Relaxed crystal structures

RhTeCl (C2/m), relaxed in r2SCAN+rVV10:
{"group": "C2/m", "cell": {"a": 13.03, "b": 3.665, "c": 6.661, "beta": 118.62}, "sites": [["Rh", "4i", 0.2485, 0, 0.2532], ["Te", "4i", 0.3664, 0, 0.0348], ["Cl", "4i", 0.1315, 0, 0.464]]}

GaTeCl (P3m1), relaxed in r2SCAN+D4:
{"group": "P3m1", "cell": {"a": 4.088, "c": 6.413}, "sites": [["Te", "1a", 0, 0, 0.1], ["Ga", "1b", "1/3", "2/3", 0.2858], ["Cl", "1b", "1/3", "2/3", 0.6207]]}

ZnICl (Pmm2), relaxed in r2SCAN+rVV10:
{"group": "Pmm2", "cell": {"a": 4.097, "b": 3.833, "c": 5.685}, "sites": [["Zn", "1a", 0, 0, 0.5], ["I", "1c", 0.5, 0, 0.7799], ["Cl", "1b", 0, 0.5, 0.2708]]}

ZnBrCl (Pmm2), relaxed in r2SCAN+rVV10:
{"group": "Pmm2", "cell": {"a": 3.802, "b": 3.696, "c": 5.547}, "sites": [["Zn", "1a", 0, 0, 0.5], ["Br", "1c", 0.5, 0, 0.7662], ["Cl", "1b", 0, 0.5, 0.2575]]}

IrTeCl (P-3m1), relaxed in r2SCAN+rVV10:
{"group": "P-3m1", "cell": {"a": 3.752, "c": 11.603}, "sites": [["Ir", "2c", 0, 0, 0.2582], ["Te", "2d", "1/3", "2/3", 0.1418], ["Cl", "2d", "2/3", "1/3", 0.3794]]}

IrSeCl (P63mc), relaxed in r2SCAN+rVV10:
{"group": "P6_3mc", "cell": {"a": 3.56, "c": 11.499}, "sites": [["Ir", "2b", "1/3", "2/3", 0.25], ["Se", "2b", "2/3", "1/3", 0.3588], ["Cl", "2a", 0, 0, 0.1207]]}

RhSeCl (P-3m1), relaxed in r2SCAN+rVV10:
{"group": "P-3m1", "cell": {"a": 3.518, "c": 11.408}, "sites": [["Rh", "2c", 0, 0, 0.239], ["Se", "2d", "1/3", "2/3", 0.1269], ["Cl", "2d", "2/3", "1/3", 0.3689]]}

RhSCl (P-3m1), relaxed in r2SCAN+rVV10:
{"group": "P-3m1", "cell": {"a": 3.393, "c": 11.229}, "sites": [["Rh", "2c", 0, 0, 0.2243], ["S", "2d", "1/3", "2/3", 0.1192], ["Cl", "2d", "2/3", "1/3", 0.3635]]}

RhSCl (P-3m1), relaxed in r2SCAN+D4:
{"group": "P-3m1", "cell": {"a": 3.395, "c": 11.295}, "sites": [["Rh", "2c", 0, 0, 0.2239], ["S", "2d", "1/3", "2/3", 0.1196], ["Cl", "2d", "2/3", "1/3", 0.3622]]}

CoSeCl (P-3m1), relaxed in r2SCAN+rVV10:
{"group": "P-3m1", "cell": {"a": 3.351, "c": 11.544}, "sites": [["Co", "2c", 0, 0, 0.2493], ["Se", "2d", "1/3", "2/3", 0.1392], ["Cl", "2d", "2/3", "1/3", 0.3661]]}

BiTeCl (P-3m1), relaxed in r2SCAN+rVV10:
{"group": "P-3m1", "cell": {"a": 4.27, "c": 12.582}, "sites": [["Bi", "2c", 0, 0, 0.2675], ["Te", "2d", "1/3", "2/3", 0.1279], ["Cl", "2d", "2/3", "1/3", 0.394]]}
